Relaxed structures from a DFT study of interstitial H near the interface of Si3N4 on Si(001)

They can include metastable forms and reference structures, such as a clean host or a free molecule. Learned potentials proposed many of the starting structures, and made any amorphous part.

A periodic cell (H19N72Si163, charge +1), relaxed in r2SCAN:
254
Lattice="11.5491 0 0 0 11.5491 0 0.5542 0.4135 28.1478" pbc="T T T"
N 6.898 3.547 0.045
Si 6.571 8.954 0.02
N 11.437 5.087 0.062
N 6.576 10.642 0.12
H 0.149 6.055 0.214
N 4.047 3.948 0.455
N 4.17 0.23 0.573
Si 9.727 0.481 0.775
Si 9.961 4.628 0.934
Si 9.723 8.498 0.963
Si 2.489 3.471 1.137
Si 5.646 3.82 1.195
Si 2.56 11.525 1.233
Si 2.815 7.726 1.314
Si 5.66 11.407 1.398
Si 5.212 7.84 1.522
Si 10.061 2.438 2.125
Si 2.13 5.667 2.337
Si 9.789 6.423 2.373
Si 5.976 1.925 2.546
Si 5.882 5.821 2.5
Si 9.644 10.238 2.485
Si 2.166 9.638 2.565
Si 2.285 1.811 2.701
Si 5.7 9.675 2.921
Si 8.065 2.455 3.487
Si 0.195 6.063 3.701
Si 7.879 6.068 3.747
Si 0.214 2.162 3.789
Si 0.105 9.877 3.767
Si 3.967 5.774 3.883
Si 7.823 9.775 3.915
Si 4.158 1.936 4.067
Si 3.832 9.722 4.22
H 8.242 1.183 4.476
Si 0.195 4.117 5.111
Si 7.941 4.134 5.134
Si 0.174 7.924 5.148
Si 0.162 0.219 5.185
Si 4.046 3.933 5.302
Si 3.945 7.692 5.322
Si 7.854 7.857 5.263
Si 3.984 0.112 5.486
Si 7.87 11.484 5.481
Si 9.847 4.049 6.52
Si 2.066 4.031 6.572
Si 6.015 4.025 6.561
Si 2.022 7.841 6.624
Si 5.922 7.822 6.607
Si 9.82 7.841 6.562
Si 9.868 0.138 6.679
Si 2.001 0.202 6.697
Si 5.929 0.161 6.769
Si 9.807 2.148 7.936
Si 2.038 2.153 7.992
Si 5.98 2.157 8.004
Si 2.056 5.928 7.97
Si 5.97 5.919 7.972
Si 9.817 5.934 7.951
Si 5.96 9.709 8.021
Si 9.824 9.718 8.004
Si 2.067 9.761 7.983
Si 7.911 2.143 9.338
Si 4.002 2.153 9.308
Si 4.008 5.947 9.297
Si 7.889 5.939 9.323
Si 4.003 9.759 9.336
Si 11.69 2.145 9.362
Si 11.716 5.921 9.351
Si 0.187 9.725 9.387
Si 7.886 9.724 9.367
Si 4.018 0.181 10.606
Si 7.892 0.175 10.619
Si 11.718 0.169 10.639
Si 3.997 4.066 10.695
Si 7.882 4.063 10.731
Si 4.012 7.829 10.72
Si 11.717 4.053 10.757
Si 7.873 7.803 10.761
Si 11.735 7.797 10.772
Si 5.949 0.217 11.933
Si 2.106 0.2 11.969
Si 9.801 11.665 11.978
Si 2.112 4.074 12.112
Si 5.914 4.081 12.055
Si 9.799 4.067 12.105
Si 2.122 7.817 12.146
Si 5.917 7.82 12.116
Si 9.8 7.775 12.124
Si 5.884 2.122 13.321
Si 9.809 2.053 13.275
Si 2.076 9.85 13.34
Si 5.978 9.865 13.286
Si 2.15 2.097 13.364
Si 9.799 9.752 13.365
Si 2.144 5.921 13.621
Si 5.882 5.906 13.574
Si 9.806 5.912 13.608
Si 7.856 2.015 14.534
Si 11.731 2.019 14.6
Si 4.049 10.02 14.581
Si 7.865 9.735 14.684
Si 11.71 9.775 14.724
Si 4.03 2.191 14.799
Si 7.813 5.842 14.93
Si 11.765 5.922 15.001
Si 4.03 5.922 15.131
Si 7.855 11.716 15.928
Si 4.127 8.22 15.982
Si 11.646 11.723 16.028
Si 4.019 0.278 16.133
Si 7.876 3.738 16.079
Si 11.727 3.788 16.101
Si 7.776 7.864 16.153
Si 11.845 7.977 16.256
Si 4.005 3.804 16.58
H 9.616 9.79 17.13
Si 9.687 0.68 17.289
Si 9.806 3.152 17.283
Si 9.745 8.302 17.312
Si 2.365 8.683 17.403
Si 6.036 11.7 17.393
Si 1.998 11.789 17.405
Si 5.916 8.532 17.472
Si 6.183 3.217 17.643
Si 1.82 3.311 17.734
N 6.082 10.133 18.188
N 2.118 10.25 18.264
N 1.637 1.644 18.483
N 6.292 1.552 18.454
N 2.779 7.438 18.554
N 5.668 7.376 18.744
H 6.389 6.66 18.797
N 9.821 4.002 18.868
N 6.665 4.339 18.938
N 1.352 4.532 18.937
H 11.591 7.183 18.909
H 6.815 10.098 18.908
N 4.033 5.104 19.434
Si 4.19 6.838 19.408
N 11.138 9.897 19.444
Si 9.935 11.162 19.407
Si 1.363 7.336 19.547
Si 9.83 8.721 19.615
Si 8.242 4.073 19.663
Si 11.347 4.255 19.754
Si 1.252 10.153 19.796
Si 0.793 1.372 20.052
N 8.754 10.084 20.123
N 10.679 0.877 20.23
Si 6.434 1.69 20.213
Si 5.387 4.306 20.183
Si 2.486 4.897 20.263
H 10.058 1.661 20.404
N 7.842 2.624 20.607
N 1.641 8.737 20.557
N 5.122 2.71 20.695
N 0.521 2.932 20.655
N 1.761 6.335 20.823
N 1.601 11.54 20.81
H 4.015 10.248 20.871
N 9.31 7.768 20.986
H 6.137 8.659 21.048
N 8.408 5.055 21.078
N 4.173 7.18 21.184
N 10.967 5.075 21.264
N 6.01 0.567 21.503
Si 2.595 7.731 21.532
H 6.534 5.802 21.594
Si 8.36 9.221 21.598
N 5.801 5.107 21.661
Si 9.611 6.156 21.673
N 6.634 9.22 21.739
N 3.11 4.379 21.811
N 4.003 10.4 21.882
Si 11.264 3.495 22.04
Si 8.314 3.596 21.985
Si 4.9 1.801 22.148
Si 4.304 5.71 22.205
Si 2.669 11.479 22.225
Si 5.715 10.577 22.285
N 3.187 1.58 22.36
N 9.799 2.785 22.376
H 11.612 8.767 22.472
Si 2.521 3.111 22.83
H 11.043 11.578 22.795
N 11.325 7.984 23.048
N 2.429 8.085 23.118
N 0.836 3.048 23.214
N 8.979 9.547 23.231
N 9.305 6.425 23.41
N 8.004 3.816 23.699
N 5.455 2.04 23.811
Si 9.834 8.092 23.822
N 2.116 10.847 23.807
N 10.909 11.533 23.806
N 8.237 0.95 23.853
Si 9.117 2.422 23.895
N 4.234 5.954 23.91
Si 1.119 7.438 23.931
N 6.066 10.83 23.998
N 1.371 5.795 24.083
H 4.453 7.933 24.238
Si 9.245 11.089 24.169
Si 2.684 9.255 24.316
Si 6.601 0.889 24.434
N 3.096 3.534 24.371
H 0.605 5.277 24.5
Si 8.402 5.337 24.461
Si 2.841 5.21 24.73
N 4.316 8.829 24.697
Si 11.996 2.75 24.834
Si 0.816 11.547 24.766
N 7.056 6.313 24.875
Si 5.511 5.647 25.007
N 10.288 2.517 25.068
Si 4.482 2.805 25.061
N 1.422 8.438 25.33
Si 5.57 9.782 25.28
N 1.305 1.494 25.533
N 10.114 8.403 25.552
N 5.26 4.145 25.786
N 11.956 4.091 25.9
N 8.831 10.849 25.854
N 9.123 4.9 25.997
N 11.905 10.722 26.142
N 6.589 1.014 26.183
Si 10.313 3.736 26.235
N 3.938 1.747 26.317
N 7 8.85 26.28
Si 11.678 9.043 26.256
Si 8.839 9.235 26.346
Si 6.782 7.084 26.431
N 2.832 5.346 26.472
N 4.767 10.586 26.525
N 5.208 6.528 26.564
Si 2.317 1.732 26.934
Si 8.015 0.397 27.019
Si 5.048 0.644 26.992
H 4.036 10.052 26.974
Si 1.434 4.596 27.141
Si 4.456 5.072 27.056
H 10.25 3.28 27.622
Si 8.603 5.105 27.661
N 7.799 6.596 27.686
Si 12.016 11.085 27.814
N 9.036 1.345 27.899
N 2.059 3.2 27.939
H 2.982 8.32 28.033
N 11.616 9.265 28.031
N 2.048 11.899 27.995
H 7.782 2.99 28.122
H 8.398 7.327 28.061
N 8.856 9.01 28.06

A periodic cell (H19N72Si163, charge +1), relaxed in r2SCAN:
254
Lattice="11.5491 0 0 0 11.5491 0 0.5542 0.4135 28.1478" pbc="T T T"
N 6.857 3.53 0.032
Si 6.559 8.946 0.017
N 11.407 5.029 0.091
N 6.569 10.634 0.113
H 0.106 5.999 0.246
N 4.168 0.205 0.549
N 4.025 3.935 0.463
Si 9.702 0.445 0.766
Si 9.921 4.578 0.96
Si 9.711 8.475 0.951
Si 2.468 3.445 1.127
Si 5.63 3.801 1.208
Si 2.567 11.474 1.196
Si 2.808 7.707 1.314
Si 5.652 11.406 1.394
Si 5.205 7.835 1.528
Si 9.907 2.372 2.175
Si 2.127 5.649 2.345
Si 9.748 6.403 2.366
Si 5.874 5.812 2.498
Si 9.613 10.206 2.473
Si 5.977 1.916 2.568
Si 2.161 9.617 2.565
Si 2.321 1.751 2.654
Si 5.707 9.676 2.918
Si 0.184 1.841 3.582
Si 8.014 2.161 3.732
Si 0.18 6.137 3.672
Si 0.087 9.877 3.743
Si 7.857 6.064 3.767
Si 3.961 5.783 3.888
Si 7.812 9.85 3.948
Si 4.143 1.925 4.071
Si 3.834 9.734 4.212
H 0.467 3.179 4.391
Si 7.904 4.091 5.106
Si 0.156 0.164 5.235
Si 7.875 0.268 5.226
Si 7.838 7.894 5.243
Si 0.159 7.962 5.165
Si 4.037 3.94 5.296
Si 0.166 4.436 5.328
Si 3.944 7.707 5.321
Si 4.002 0.113 5.497
Si 9.781 0.183 6.611
Si 6.006 4.037 6.568
Si 2.104 4.078 6.635
Si 9.757 4.075 6.566
Si 5.92 7.847 6.606
Si 2.023 7.871 6.625
Si 9.79 7.877 6.561
Si 2.021 0.215 6.702
Si 6.003 0.188 6.695
Si 9.804 2.149 7.938
Si 2.021 2.163 8.006
Si 5.965 2.152 7.985
Si 5.957 5.942 7.965
Si 2.058 5.984 8.01
Si 9.793 5.983 7.968
Si 2.059 9.784 7.994
Si 5.962 9.76 7.985
Si 9.791 9.778 7.969
Si 3.999 2.167 9.305
Si 7.893 2.158 9.328
Si 4.016 5.979 9.317
Si 7.864 5.963 9.334
Si 4.013 9.787 9.32
Si 11.674 2.161 9.37
Si 11.698 5.947 9.36
Si 7.869 9.748 9.355
Si 11.704 9.755 9.364
Si 4.006 0.197 10.605
Si 7.879 0.192 10.614
Si 11.704 0.182 10.64
Si 3.988 4.081 10.693
Si 7.869 4.075 10.727
Si 4.01 7.867 10.722
Si 11.704 4.073 10.759
Si 7.858 7.833 10.759
Si 11.714 7.832 10.765
Si 5.938 0.235 11.931
Si 2.094 0.213 11.966
Si 9.786 11.68 11.976
Si 2.102 4.09 12.109
Si 5.904 4.094 12.054
Si 9.784 4.081 12.103
Si 2.109 7.841 12.135
Si 5.908 7.843 12.121
Si 9.783 7.793 12.122
Si 5.872 2.136 13.322
Si 9.796 2.066 13.273
Si 2.063 9.866 13.34
Si 5.967 9.885 13.289
Si 2.136 2.11 13.361
Si 9.785 9.768 13.364
Si 2.131 5.941 13.612
Si 5.87 5.921 13.57
Si 9.792 5.927 13.604
Si 7.844 2.027 14.533
Si 11.718 2.029 14.598
Si 4.036 10.031 14.58
Si 7.853 9.748 14.685
Si 11.697 9.786 14.721
Si 4.016 2.201 14.797
Si 7.8 5.853 14.928
Si 11.753 5.932 14.995
Si 4.017 5.933 15.125
Si 7.843 11.728 15.928
Si 4.114 8.229 15.979
Si 11.633 11.732 16.026
Si 4.005 0.288 16.131
Si 7.863 3.749 16.078
Si 11.713 3.797 16.098
Si 7.761 7.874 16.151
Si 11.831 7.985 16.251
Si 3.991 3.812 16.578
H 9.603 9.796 17.131
Si 9.675 0.687 17.289
Si 9.793 3.16 17.281
Si 9.732 8.307 17.308
Si 2.352 8.686 17.4
Si 6.022 11.707 17.389
Si 1.985 11.793 17.402
Si 5.901 8.538 17.471
Si 6.169 3.224 17.641
Si 1.805 3.314 17.732
N 6.068 10.14 18.185
N 2.104 10.252 18.26
N 6.278 1.558 18.45
N 1.623 1.646 18.481
N 2.765 7.438 18.549
N 5.653 7.381 18.742
H 6.38 6.674 18.806
N 9.806 4.004 18.869
N 6.651 4.342 18.94
N 1.337 4.532 18.936
H 11.577 7.181 18.902
H 6.802 10.105 18.904
N 4.019 5.103 19.433
Si 4.176 6.836 19.406
N 11.125 9.894 19.44
Si 9.921 11.16 19.404
Si 1.349 7.334 19.541
Si 9.817 8.717 19.612
Si 8.227 4.072 19.665
Si 11.332 4.254 19.753
Si 1.238 10.152 19.792
Si 0.779 1.371 20.049
N 8.742 10.08 20.121
N 10.665 0.874 20.229
Si 6.419 1.689 20.208
Si 5.372 4.306 20.183
Si 2.471 4.896 20.261
H 10.044 1.658 20.4
N 7.828 2.621 20.606
N 1.626 8.735 20.551
N 5.107 2.708 20.692
N 0.506 2.931 20.652
N 1.745 6.334 20.818
N 1.586 11.538 20.806
H 3.998 10.247 20.861
N 9.295 7.761 20.982
H 6.126 8.657 21.03
N 8.393 5.051 21.081
N 4.158 7.175 21.182
N 10.953 5.071 21.265
N 5.993 0.562 21.494
Si 2.58 7.727 21.525
H 6.517 5.799 21.6
Si 8.345 9.214 21.593
N 5.784 5.103 21.664
Si 9.596 6.15 21.674
N 6.619 9.213 21.729
N 3.092 4.375 21.81
N 3.987 10.394 21.873
Si 11.249 3.491 22.038
Si 8.299 3.59 21.985
Si 4.885 1.796 22.143
Si 4.286 5.705 22.207
Si 2.654 11.473 22.22
Si 5.7 10.57 22.274
N 3.172 1.575 22.356
N 9.785 2.78 22.375
H 11.595 8.755 22.467
Si 2.505 3.106 22.827
H 11.025 11.574 22.785
N 11.309 7.971 23.043
N 2.413 8.076 23.112
N 0.82 3.039 23.211
N 8.963 9.535 23.226
N 9.288 6.414 23.412
N 7.989 3.805 23.701
N 8.224 0.939 23.844
N 5.441 2.032 23.804
Si 9.818 8.08 23.818
N 2.102 10.836 23.801
N 10.893 11.523 23.796
Si 9.104 2.411 23.892
N 4.216 5.944 23.913
Si 1.105 7.427 23.925
N 6.053 10.819 23.986
N 1.355 5.785 24.084
H 4.438 7.918 24.223
Si 9.23 11.077 24.161
Si 2.672 9.245 24.309
Si 6.588 0.878 24.422
N 3.079 3.524 24.37
H 0.588 5.268 24.501
Si 8.387 5.323 24.466
Si 2.822 5.199 24.735
N 4.305 8.814 24.683
Si 11.979 2.738 24.83
Si 0.799 11.534 24.758
N 7.039 6.296 24.881
Si 5.492 5.634 25.011
N 10.272 2.503 25.068
Si 4.466 2.793 25.055
N 1.41 8.427 25.324
Si 5.56 9.765 25.265
N 1.288 1.48 25.526
N 10.1 8.387 25.546
N 5.238 4.133 25.788
N 8.814 10.832 25.843
N 11.939 4.08 25.895
N 9.107 4.881 26.006
N 11.883 10.708 26.131
N 6.578 1.001 26.17
Si 10.299 3.718 26.239
Si 11.663 9.028 26.247
N 3.925 1.727 26.305
N 6.986 8.835 26.274
Si 8.823 9.219 26.338
Si 6.765 7.07 26.435
N 2.809 5.331 26.481
N 4.756 10.569 26.507
N 5.19 6.515 26.568
Si 2.305 1.71 26.922
Si 5.04 0.626 26.973
H 4.033 10.03 26.965
Si 8.002 11.932 27.007
Si 1.411 4.571 27.145
Si 4.437 5.059 27.061
H 10.257 3.27 27.631
Si 8.573 5.082 27.668
N 7.782 6.581 27.69
Si 11.998 11.067 27.804
N 9.029 1.332 27.878
N 2.045 3.173 27.931
H 2.967 8.302 28.036
N 11.604 9.246 28.021
N 2.039 11.871 27.978
H 7.739 2.973 28.108
H 8.387 7.31 28.058
N 8.843 8.995 28.051

A periodic cell (H19N72Si163, net moment 1 μB), relaxed in r2SCAN:
254
Lattice="11.5491 0 0 0 11.5491 0 0.5542 0.4135 28.1478" pbc="T T T"
N 6.744 3.646 0.043
Si 6.598 9.106 0.021
N 11.4 5.038 0.103
N 6.695 10.835 0.081
H 0.187 5.952 0.376
Si 9.638 0.711 0.507
N 3.988 3.968 0.492
N 4.178 0.233 0.556
Si 9.921 4.538 0.952
Si 9.74 8.493 0.965
Si 2.431 3.473 1.143
Si 2.558 11.533 1.226
Si 5.575 3.89 1.261
Si 2.841 7.745 1.325
H 8.788 11.3 1.295
Si 5.693 11.521 1.384
Si 5.243 7.929 1.507
Si 9.925 2.389 2.228
Si 2.134 5.685 2.357
Si 9.78 6.393 2.365
Si 5.895 5.898 2.511
Si 5.972 1.997 2.602
Si 2.216 9.648 2.585
Si 2.258 1.81 2.7
Si 9.789 9.978 2.711
Si 5.787 9.754 2.897
Si 8.023 2.17 3.749
Si 0.19 6.056 3.71
Si 0.183 2.108 3.776
Si 7.891 6.068 3.776
Si 3.98 5.811 3.894
Si 0.235 9.803 3.903
Si 7.857 9.839 4.01
Si 4.126 1.946 4.07
Si 3.909 9.761 4.208
Si 0.184 4.086 5.098
Si 7.936 4.094 5.13
Si 0.186 0.212 5.229
Si 7.907 0.279 5.249
Si 0.228 7.858 5.233
Si 4.059 3.951 5.301
Si 3.982 7.727 5.327
Si 7.866 7.873 5.284
Si 4.019 0.134 5.507
Si 9.84 4.061 6.524
Si 9.823 0.178 6.624
Si 2.071 4.027 6.561
Si 6.027 4.034 6.574
Si 5.945 7.831 6.634
Si 9.831 7.855 6.587
Si 2.034 0.199 6.716
Si 6.023 0.186 6.704
Si 2.079 7.824 6.668
Si 9.825 2.154 7.931
Si 5.989 2.148 7.995
Si 2.059 2.156 8
Si 2.087 5.906 7.991
Si 5.976 5.921 7.987
Si 9.827 5.941 7.959
Si 2.082 9.762 8.002
Si 5.98 9.755 7.996
Si 9.816 9.768 7.977
Si 7.921 2.149 9.332
Si 4.023 2.152 9.315
Si 4.027 5.934 9.323
Si 7.9 5.94 9.333
Si 4.031 9.769 9.331
Si 11.702 2.152 9.361
Si 11.73 5.929 9.353
Si 7.892 9.736 9.361
Si 11.728 9.743 9.373
Si 4.026 0.181 10.615
Si 7.899 0.182 10.619
Si 11.726 0.176 10.64
Si 4.014 4.055 10.715
Si 7.891 4.06 10.736
Si 4.022 7.837 10.719
Si 11.728 4.059 10.759
Si 7.879 7.813 10.757
Si 11.736 7.813 10.763
Si 5.959 0.217 11.941
Si 2.111 0.2 11.975
Si 9.807 11.668 11.98
Si 2.119 4.072 12.12
Si 5.928 4.075 12.07
Si 9.809 4.067 12.108
Si 2.125 7.825 12.14
Si 5.925 7.82 12.118
Si 9.805 7.777 12.123
Si 5.89 2.116 13.334
Si 9.815 2.053 13.281
Si 2.077 9.849 13.347
Si 5.982 9.862 13.293
Si 2.15 2.095 13.373
Si 9.802 9.752 13.367
Si 2.145 5.926 13.621
Si 5.888 5.906 13.579
Si 9.809 5.913 13.609
Si 7.863 2.011 14.542
Si 11.731 2.014 14.611
Si 4.05 10.013 14.586
Si 7.869 9.727 14.691
Si 11.71 9.771 14.731
Si 4.03 2.186 14.807
Si 7.818 5.84 14.936
Si 11.766 5.918 15.006
Si 4.031 5.921 15.133
Si 7.857 11.709 15.932
Si 4.122 8.216 15.992
Si 11.641 11.716 16.039
Si 4.013 0.271 16.138
Si 7.877 3.735 16.085
Si 11.721 3.783 16.111
Si 7.774 7.858 16.166
Si 11.838 7.971 16.265
Si 4 3.803 16.585
H 9.606 9.775 17.162
Si 9.681 0.665 17.304
Si 9.801 3.143 17.297
Si 9.74 8.287 17.335
Si 2.357 8.674 17.413
Si 6.032 11.695 17.39
Si 1.992 11.78 17.414
Si 5.91 8.527 17.483
Si 6.178 3.22 17.644
Si 1.814 3.305 17.744
N 6.078 10.132 18.192
N 2.106 10.24 18.275
N 6.287 1.549 18.446
N 1.632 1.635 18.49
N 2.772 7.434 18.569
H 6.385 6.671 18.829
N 5.66 7.381 18.765
N 9.811 3.995 18.88
N 6.657 4.34 18.944
N 1.346 4.526 18.947
H 11.586 7.176 18.921
H 6.809 10.096 18.915
N 4.023 5.103 19.441
Si 4.182 6.835 19.427
Si 9.924 11.136 19.422
N 11.128 9.87 19.461
Si 1.356 7.329 19.562
Si 9.822 8.69 19.647
Si 8.231 4.068 19.676
Si 11.338 4.246 19.764
Si 1.24 10.138 19.808
Si 0.783 1.361 20.056
N 10.671 0.86 20.229
Si 6.413 1.683 20.204
Si 5.375 4.302 20.186
N 8.75 10.056 20.15
Si 2.479 4.89 20.274
H 10.05 1.639 20.423
N 7.817 2.615 20.608
N 1.635 8.726 20.574
N 5.095 2.701 20.672
N 0.515 2.921 20.657
N 1.749 6.324 20.834
N 1.584 11.527 20.815
H 3.983 10.237 20.858
N 9.293 7.735 21.019
H 6.125 8.643 21.035
N 8.398 5.04 21.099
N 4.16 7.168 21.204
N 10.96 5.061 21.275
N 5.974 0.554 21.483
H 6.54 5.765 21.621
Si 2.58 7.714 21.553
Si 8.341 9.185 21.62
N 5.788 5.089 21.67
Si 9.605 6.125 21.722
N 6.612 9.202 21.735
N 3.102 4.372 21.823
N 3.978 10.38 21.869
Si 11.256 3.482 22.044
Si 8.299 3.573 21.991
Si 4.865 1.797 22.125
Si 4.3 5.697 22.23
Si 2.651 11.464 22.229
N 9.79 2.759 22.342
Si 5.687 10.56 22.268
N 3.158 1.571 22.351
H 11.583 8.764 22.548
Si 2.501 3.105 22.839
H 11.062 11.46 22.755
N 11.301 7.945 23.076
N 2.41 8.047 23.143
N 0.823 3.052 23.219
N 8.95 9.493 23.253
N 9.316 6.352 23.478
N 7.998 3.751 23.704
N 8.215 0.902 23.793
N 5.431 2.048 23.775
N 2.109 10.827 23.806
N 10.91 11.452 23.762
Si 9.122 2.36 23.855
N 4.24 5.938 23.938
Si 9.813 8.039 23.866
Si 1.099 7.405 23.965
N 6.028 10.821 23.976
N 1.335 5.763 24.146
Si 9.242 11.055 24.138
H 4.429 7.903 24.293
Si 2.668 9.236 24.326
Si 6.573 0.885 24.368
N 3.085 3.525 24.373
Si 8.426 5.216 24.554
H 0.584 5.254 24.624
N 4.304 8.821 24.713
Si 11.96 2.765 24.842
Si 2.828 5.194 24.757
Si 0.8 11.542 24.754
N 7.089 6.243 24.936
N 10.294 2.384 25.007
Si 5.52 5.621 25.046
Si 4.467 2.792 25.057
N 1.408 8.433 25.345
Si 5.577 9.768 25.274
N 1.293 1.488 25.511
N 10.103 8.406 25.582
N 5.226 4.125 25.813
N 8.837 10.876 25.834
N 11.819 4.015 25.956
N 6.557 1.05 26.108
N 9.053 4.622 26.093
N 11.886 10.729 26.136
N 3.918 1.714 26.294
N 7.013 8.867 26.266
Si 11.673 9.052 26.271
Si 10.137 3.299 26.445
Si 8.835 9.265 26.355
N 2.787 5.322 26.491
Si 6.799 7.085 26.457
N 5.218 6.514 26.593
N 4.822 10.567 26.553
Si 8.04 0.545 26.874
Si 2.297 1.722 26.921
Si 5.049 0.644 26.975
H 4.09 10.036 27.007
Si 1.35 4.551 27.133
Si 4.419 5.066 27.081
N 9.147 1.754 27.383
Si 8.57 5.082 27.694
N 7.89 6.635 27.654
Si 11.977 11.118 27.809
H 7.461 3.093 27.926
N 2.043 3.177 27.932
H 10.626 3.414 27.872
N 11.617 9.296 28.04
N 2.028 11.893 27.997
H 8.444 7.367 28.08
H 2.991 8.354 28.05
N 8.862 9.101 28.081
